Relaxed surfaces of LaAgSb2 (P4/nmm)

Miller indices refer to the conventional cell with roughly a = 4.4 Å, c = 10.8 Å. A slab's termination, or an adsorbate's site, needn't be the most stable one. Unless it was free, the lattice is the bulk crystal's, which may come from another functional.

A (102) slab (6 Ag, 6 La and 12 Sb atoms), relaxed in r2SCAN+rVV10:
24
Lattice="4.3882 0 0 0 14.0525 0 0 0 24.2078" pbc="T T F"
Sb 1.097 4.788 7.865
Ag 1.097 11.879 8.139
La 1.097 1.555 8.173
Sb 1.097 9.179 8.266
Sb 3.291 13.444 8.769
Sb 3.291 3.749 9.502
La 3.291 7.072 9.496
Ag 3.291 10.504 9.522
Ag 1.097 9.257 11.171
La 1.097 12.815 11.276
Sb 1.097 2.197 11.366
Sb 1.097 6.442 11.807
Sb 3.291 10.701 12.4
Sb 3.291 0.893 12.842
La 3.291 4.328 12.932
Ag 3.291 7.886 13.036
Ag 1.097 6.638 14.686
La 1.097 10.071 14.711
Sb 1.097 13.393 14.705
Sb 1.097 3.699 15.439
Sb 3.291 7.963 15.942
La 3.291 1.536 16.035
Ag 3.291 5.264 16.069
Sb 3.291 12.354 16.343

A (112) slab (8 Ag, 8 La and 16 Sb atoms), relaxed in r2SCAN+rVV10:
32
Lattice="6.2058 0 0 0 12.6079 0 0 0 24.6291" pbc="T T F"
Sb 0 11.856 7.655
La 3.103 0.148 8.283
Sb 1.464 3.195 8.323
Sb 4.742 3.195 8.323
La 3.103 6.194 8.413
Sb 0 7.127 8.419
Ag 1.44 9.554 8.424
Ag 4.766 9.554 8.424
Sb 3.103 10.385 10.506
Sb 1.62 1.784 10.863
Sb 4.586 1.784 10.863
La 0 4.791 10.92
Ag 1.489 7.972 10.882
Ag 4.716 7.972 10.882
La 0 11.369 10.986
Sb 3.103 5.672 11.476
Sb 0 8.853 13.153
La 3.103 3.156 13.643
Ag 1.614 6.553 13.747
Ag 4.592 6.553 13.747
La 3.103 9.733 13.709
Sb 1.483 0.133 13.766
Sb 4.723 0.133 13.766
Sb 0 4.14 14.123
Ag 1.663 4.97 16.205
Ag 4.543 4.97 16.205
Sb 3.103 7.398 16.211
La 0 8.33 16.216
La 0 1.769 16.346
Sb 1.639 11.329 16.307
Sb 4.567 11.329 16.307
Sb 3.103 2.669 16.974

A (111) slab (16 Ag, 16 La and 32 Sb atoms), relaxed in r2SCAN+rVV10:
64
Lattice="6.2058 0 0 0 22.8102 0 0 0 27.5834" pbc="T T F"
Ag 1.605 21.707 8.113
Ag 4.6 21.707 8.113
Sb 3.103 19.452 8.263
La 0 18.477 8.592
La 3.103 7.748 8.987
Sb 0 8.651 9.01
Sb 1.635 15.566 9.258
Sb 4.571 15.566 9.258
Sb 0 0.672 9.362
Sb 1.481 4.682 9.425
Sb 4.725 4.682 9.425
Sb 3.103 11.613 9.745
La 3.103 1.708 9.957
La 0 12.59 10.068
Ag 1.495 21.051 10.774
Ag 4.711 21.051 10.774
Ag 1.557 9.716 11.146
Ag 4.648 9.716 11.146
La 3.103 17.813 11.34
La 0 6.637 11.704
Sb 0 18.79 11.655
Sb 3.103 7.483 12.119
Sb 1.475 14.929 12.12
Sb 4.731 14.929 12.12
Sb 1.62 3.697 12.213
Sb 4.586 3.697 12.213
Sb 3.103 22.545 12.546
La 0 0.739 12.853
Sb 0 11.162 13.027
La 3.103 12.111 13.114
Ag 1.599 20.245 13.574
Ag 4.607 20.245 13.574
Ag 1.504 8.905 14.01
Ag 4.702 8.905 14.01
La 0 17.039 14.469
Sb 3.103 17.988 14.557
La 3.103 5.601 14.73
Sb 0 6.606 15.037
Sb 1.483 2.643 15.37
Sb 4.723 2.643 15.37
Sb 1.628 14.222 15.464
Sb 4.578 14.222 15.464
Sb 0 21.667 15.464
Sb 3.103 10.36 15.929
La 3.103 22.513 15.879
La 0 11.337 16.243
Ag 1.546 19.435 16.438
Ag 4.66 19.435 16.438
Ag 1.608 8.099 16.81
Ag 4.598 8.099 16.81
La 3.103 16.56 17.516
La 0 4.632 17.627
Sb 0 17.537 17.839
Sb 1.622 1.658 18.158
Sb 4.584 1.658 18.158
Sb 3.103 5.668 18.221
Sb 1.468 13.584 18.326
Sb 4.737 13.584 18.326
Sb 3.103 20.5 18.574
La 0 21.402 18.597
La 3.103 10.673 18.992
Sb 0 9.698 19.32
Ag 1.498 7.443 19.47
Ag 4.708 7.443 19.47

A (101) slab (6 Ag, 6 La and 12 Sb atoms), relaxed in r2SCAN+rVV10:
24
Lattice="4.3882 0 0 0 11.8196 0 0 0 27.1952" pbc="T T F"
Sb 1.097 8.545 7.786
Sb 1.097 3.705 8.495
Ag 3.291 9.716 8.867
La 3.291 6.43 9.389
La 1.097 0.576 9.682
Sb 3.291 3.155 10.342
Ag 1.097 8.995 10.652
Sb 3.291 10.84 11.385
Sb 1.097 6.451 11.831
Ag 3.291 8.185 12.598
Sb 1.097 2.177 12.659
La 3.291 4.673 13.445
La 1.097 10.821 13.75
Sb 3.291 1.497 14.536
Ag 1.097 7.309 14.597
Sb 3.291 9.042 15.365
Sb 1.097 4.654 15.811
Ag 3.291 6.499 16.543
Sb 1.097 0.519 16.853
La 3.291 3.098 17.513
La 1.097 9.064 17.806
Ag 1.097 5.778 18.328
Sb 3.291 11.789 18.701
Sb 3.291 6.949 19.41

A (103) slab (8 Ag, 8 La and 16 Sb atoms), relaxed in r2SCAN+rVV10:
32
Lattice="4.3882 0 0 0 17.1392 0 0 0 25.4968" pbc="T T F"
Sb 1.097 4.92 7.664
Sb 3.291 16.441 7.994
Ag 1.097 7.646 8.057
La 3.291 2.683 8.61
La 1.097 11.42 8.824
Sb 3.291 9.134 8.954
Sb 1.097 14.828 8.951
Ag 3.291 6.048 9.118
Ag 1.097 4.521 10.538
Sb 1.097 1.603 10.667
Sb 3.291 13.051 10.796
La 1.097 8.048 11.315
La 3.291 16.385 11.296
Ag 3.291 2.854 12.015
Sb 3.291 5.731 11.987
Sb 1.097 11.477 12.029
Ag 1.097 1.089 13.481
Sb 3.291 9.606 13.468
Sb 1.097 15.352 13.51
La 1.097 4.698 14.2
La 3.291 13.035 14.182
Sb 1.097 8.032 14.701
Sb 3.291 2.341 14.83
Ag 3.291 16.562 14.959
Ag 1.097 15.035 16.379
Sb 3.291 6.255 16.546
Sb 1.097 11.949 16.543
La 3.291 9.663 16.673
La 1.097 1.261 16.887
Ag 3.291 13.437 17.44
Sb 1.097 4.642 17.503
Sb 3.291 16.163 17.833
